Relaxed structures: P21/m PbTi3O7(001) on Fm-3m CaF2(111)

1 cell of PbTi3O7(001) on 2 of CaF2(111), with [010] along [10-1]; the film is strained by +0.9% and +0.8% in the plane and −0.6% along its normal. The learned potential PET-MAD placed the film on the substrate, for up to three pairs of terminations. DFT then relaxed up to 6 Å on each side of the interface, with the rest of the substrate held and the rest of the film rigid, and the same atoms of each slab alone.

The strained slab of P21/m PbTi3O7(001) alone (28 O, 4 Pb and 12 Ti atoms), relaxed in r2SCAN+rVV10:
44
Lattice="3.8374 0 0 0 6.6465 0 0 0 33.6" pbc="T T F"
O 3.818 6.268 6.76
O 3.818 2.621 7.247
Ti 3.817 4.609 7.454
O 1.899 4.541 7.737
Ti 3.819 1.048 8.021
O 1.9 0.709 8.584
O 3.818 5.26 9.227
Ti 1.899 5.112 9.628
O 3.817 1.554 10.007
O 1.899 3.515 10.334
Ti 1.904 1.563 10.461
O 1.9 6.267 11.106
O 1.901 1.826 12.286
Pb 3.823 3.548 12.536
Ti 1.903 6.586 13.063
O 3.82 0.17 13.344
O 1.902 4.807 13.537
O 3.82 2.728 14.72
O 1.901 0.722 14.915
Ti 3.821 0.949 15.193
Pb 1.903 3.986 15.723
O 3.819 5.709 15.973
O 3.821 1.304 17.157
Ti 3.821 5.97 17.77
O 3.82 4.026 18.008
O 1.901 6.045 18.164
Ti 3.819 2.413 18.717
O 1.902 2.162 19.172
O 3.82 0.266 19.639
Ti 1.902 0.014 20.09
O 3.82 3.028 20.645
O 1.903 5.048 20.796
Ti 1.9 3.106 21.039
O 1.897 1.107 21.646
O 1.897 3.34 22.834
Pb 3.823 4.994 23.429
Ti 1.9 1.434 23.538
O 3.817 1.657 23.803
O 1.898 6.337 24.238
O 1.898 2.202 25.34
Ti 3.815 2.406 25.606
O 3.82 4.228 25.645
Pb 1.894 6.251 26.56
O 3.817 1.045 26.829

The interface (12 Ca, 24 F, 28 O, 4 Pb and 12 Ti atoms), relaxed in r2SCAN+rVV10:
80
Lattice="3.8374 0 0 0 6.6465 0 0 0 53.76" pbc="T T F"
F 0.004 0.002 7.291
F 1.923 3.325 7.291
Ca 1.921 1.106 8.1
Ca 0.002 4.429 8.1
F 0.004 2.216 8.89
F 1.923 5.539 8.89
F 1.919 1.107 10.432
F 0 4.431 10.432
Ca 3.834 2.215 11.216
Ca 1.915 5.538 11.216
F 1.919 3.322 12.005
F 0 6.645 12.005
F 0 2.216 13.576
F 1.919 5.539 13.576
Ca 0 0 14.359
Ca 1.919 3.323 14.359
F 1.919 1.108 15.143
F 0 4.431 15.143
F 0 0 16.709
F 1.919 3.323 16.709
Ca 1.919 1.108 17.493
Ca 0 4.431 17.493
F 0 2.216 18.276
F 1.919 5.539 18.276
F 1.919 1.113 19.842
F 0.001 4.423 19.84
Ca 1.918 5.519 20.595
Ca 0.002 2.232 20.652
F 3.836 0.013 21.358
F 1.922 3.303 21.447
F 1.915 5.525 22.89
F 0.005 2.222 23.071
Ca 3.826 6.608 23.616
Ca 1.934 3.369 23.912
F 0.007 4.563 24.541
F 1.912 0.952 24.584
O 1.952 3.202 26.342
Pb 0.357 1.451 26.754
Ti 2.008 4.517 27.583
O 1.96 6.388 27.598
O 0.077 4.356 27.893
O 0.137 1.793 29.055
O 2.012 3.76 29.382
Ti 0.084 3.557 29.668
Pb 2.047 0.456 29.89
O 0.115 5.459 30.396
O 0.098 3.233 31.586
Ti 0.111 5.22 32.195
O 0.109 0.517 32.433
O 2.028 5.144 32.588
Ti 0.108 2.13 33.142
O 2.028 2.381 33.597
O 0.109 4.277 34.064
Ti 2.029 4.529 34.514
O 0.109 1.515 35.069
O 2.029 6.142 35.221
Ti 2.026 1.438 35.464
O 2.027 3.422 36.079
O 2.027 1.178 37.261
Pb 0.112 6.102 37.512
Ti 2.029 3.065 38.039
O 0.109 2.834 38.32
O 2.028 4.843 38.513
O 0.109 0.276 39.696
O 2.028 2.282 39.891
Ti 0.11 2.055 40.169
Pb 2.03 5.665 40.699
O 0.108 3.942 40.949
O 0.109 1.743 42.119
Ti 0.11 3.696 42.772
O 0.109 5.639 42.882
O 2.028 3.683 43.219
Ti 0.108 0.59 43.592
O 2.028 0.741 43.984
O 0.109 2.839 44.654
Ti 2.031 3.161 45.211
O 0.109 0.002 45.474
Ti 2.025 0.065 45.754
O 2.029 4.741 45.99
O 2.028 1.718 46.465

The strained slab of P21/m PbTi3O7(001) alone (28 O, 4 Pb and 12 Ti atoms), relaxed in r2SCAN+rVV10:
44
Lattice="3.8374 0 0 0 6.6465 0 0 0 33.6" pbc="T T F"
O 2.035 3.134 6.782
Pb 0.114 1.707 7.036
Ti 2.034 4.521 7.993
O 2.037 6.345 7.96
O 0.116 4.31 8.244
O 0.115 1.81 9.357
O 2.034 3.78 9.789
Ti 0.118 3.554 10.056
Pb 2.038 0.457 10.178
O 0.115 5.456 10.759
O 0.116 3.225 11.949
Ti 0.116 5.22 12.561
O 0.114 0.518 12.799
O 2.034 5.144 12.955
Ti 0.114 2.13 13.508
O 2.034 2.381 13.963
O 0.115 4.277 14.43
Ti 2.035 4.529 14.88
O 0.115 1.516 15.435
O 2.035 6.142 15.587
Ti 2.032 1.438 15.83
O 2.033 3.422 16.445
O 2.033 1.178 17.628
Pb 0.117 6.103 17.878
Ti 2.035 3.065 18.405
O 0.115 2.834 18.686
O 2.034 4.844 18.879
O 0.115 0.277 20.062
O 2.034 2.282 20.257
Ti 0.116 2.056 20.535
Pb 2.036 5.665 21.065
O 0.114 3.942 21.315
O 0.114 1.743 22.485
Ti 0.115 3.696 23.138
O 0.115 5.639 23.248
O 2.034 3.684 23.585
Ti 0.113 0.59 23.958
O 2.033 0.741 24.35
O 0.115 2.839 25.021
Ti 2.037 3.162 25.577
O 0.115 0.002 25.84
Ti 2.031 0.065 26.12
O 2.034 4.741 26.356
O 2.033 1.718 26.831
